Relaxed structures: Cu6Sn5 with Pd on 4 of 12 Cu sites and Bi on 5 of 10 Sn sites

The cell and atoms relaxed within their starting symmetry. The learned potential PET-MAD chose the sites of any additives.

The crystal (Bi5Cu8Pd4Sn5), relaxed in r2SCAN:
22
Lattice="6.8379 0.0462 0.0313 2.7273 6.2717 -0.001 1.3533 0.8407 10.03" pbc="T T T"
Sn 5.17 4.941 0.237
Pd 2.026 1.37 1.022
Sn 8.384 4.131 1.457
Cu 4.041 2.952 1.851
Cu 3.714 5.416 2.336
Bi 6.393 1.522 2.493
Cu 5.998 4.3 2.784
Bi 3.087 0.683 3.585
Pd 8.25 5.452 3.877
Bi 3.727 3.893 4.678
Cu 3.469 6.639 5.191
Bi 7.141 3.218 5.339
Cu 2.614 1.619 6.282
Bi 7.774 6.485 6.53
Pd 4.831 2.971 7.176
Sn 4.53 5.622 7.642
Cu 7.293 1.697 7.668
Cu 6.915 4.264 8.12
Sn 2.531 3.058 8.619
Pd 8.934 5.801 9.043
Sn 5.74 2.244 9.726
Cu 1.379 0.843 9.991
